Relaxed crystal structures

Cu2BeCl4 (I-42m), relaxed in r2SCAN:
{"group": "I-42m", "cell": {"a": 5.371, "c": 9.72}, "sites": [["Cu", "4d", 0, 0.5, 0.25], ["Be", "2a", 0, 0, 0], ["Cl", "8i", 0.2235, 0.2235, 0.1155]]}

Cu2HgI4 (I-42m), relaxed in r2SCAN:
{"group": "I-42m", "cell": {"a": 6.085, "c": 12.626}, "sites": [["Cu", "4d", 0, 0.5, 0.25], ["Hg", "2a", 0, 0, 0], ["I", "8i", 0.2328, 0.2328, 0.3667]]}

CuAlSnSe4 (I-4), relaxed in r2SCAN:
{"group": "I-4", "cell": {"a": 5.608, "c": 11.181}, "sites": [["Cu", "2a", 0, 0, 0], ["Al", "2b", 0, 0, 0.5], ["Sn", "2c", 0, 0.5, 0.25], ["Se", "8g", 0.2286, 0.2679, 0.623]]}

CaCuVO4 (Cmcm), relaxed in r2SCAN:
{"group": "Cmcm", "cell": {"a": 6.058, "b": 9.016, "c": 6.564}, "sites": [["Cu", "4c", 0, 0.3117, 0.25], ["Ca", "4a", 0, 0, 0], ["V", "4c", 0, 0.6326, 0.25], ["O", "8f", 0, 0.2618, 0.5322], ["O", "8g", 0.2301, 0.5177, 0.25]]}

CuIn2Se3Br (P1), relaxed in r2SCAN:
{"group": "P1", "cell": {"a": 5.782, "b": 5.856, "c": 7.086, "alpha": 114.05, "beta": 112.65, "gamma": 91.31}, "sites": [["Cu", "1a", 0, 0, 0], ["In", "1a", 0.4067, 0.5688, 0.9694], ["In", "1a", 0.6961, 0.3069, 0.43], ["Se", "1a", 0.07, 0.7031, 0.6939], ["Se", "1a", 0.2739, 0.4139, 0.2138], ["Se", "1a", 0.8379, 0.9012, 0.2223], ["Br", "1a", 0.5637, 0.1768, 0.7099]]}

CuIn2Se3Br (Cm), relaxed in r2SCAN:
{"group": "Cm", "cell": {"a": 13.643, "b": 4.116, "c": 7.101, "beta": 99.14}, "sites": [["Cu", "2a", 0, 0, 0], ["In", "2a", 0.263, 0, 0.746], ["In", "2a", 0.5063, 0, 0.4891], ["Se", "2a", 0.4549, 0, 0.8322], ["Se", "2a", 0.7032, 0, 0.5291], ["Se", "2a", 0.9363, 0, 0.2923], ["Br", "2a", 0.1884, 0, 0.0543]]}

Cu2MgSn3S8 (R-3m), no spin, relaxed in r2SCAN:
{"group": "R-3m", "cell": {"a": 7.406, "c": 17.937}, "sites": [["Cu", "6c", 0, 0, 0.3874], ["Mg", "3a", 0, 0, 0], ["Sn", "9d", 0.5, 0, 0.5], ["S", "6c", 0, 0, 0.251], ["S", "18h", 0.1606, 0.8394, 0.0848]]}
